Relaxed surfaces of LaBiOSe2 (P4/nmm)

Miller indices refer to the conventional cell with roughly a = 4.2 Å, c = 14.8 Å. A slab's termination, or an adsorbate's site, needn't be the most stable one. Unless it was free, the lattice is the bulk crystal's, which may come from another functional.

A (001) slab (4 Bi, 4 La, 4 O and 8 Se atoms), relaxed in r2SCAN+rVV10 with the first 12 atoms held:
20
Lattice="4.1118 0 0 0 4.1118 0 0 0 41.8527" pbc="T T F"
O 3.084 1.028 13.648
O 1.028 3.084 13.648
La 3.084 3.084 14.856
Se 1.028 1.028 16.358
Bi 1.028 1.028 19.004
Se 3.084 3.084 19.475
Se 1.028 1.028 22.377
Bi 3.084 3.084 22.849
Se 3.084 3.084 25.494
La 1.028 1.028 26.997
O 3.084 1.028 28.205
O 1.028 3.084 28.205
Se 1.028 1.028 7.794
Bi 3.084 3.084 8.286
Se 3.084 3.084 10.898
La 1.028 1.028 12.428
La 3.084 3.084 29.425
Se 1.028 1.028 30.954
Bi 1.028 1.028 33.566
Se 3.084 3.084 34.059
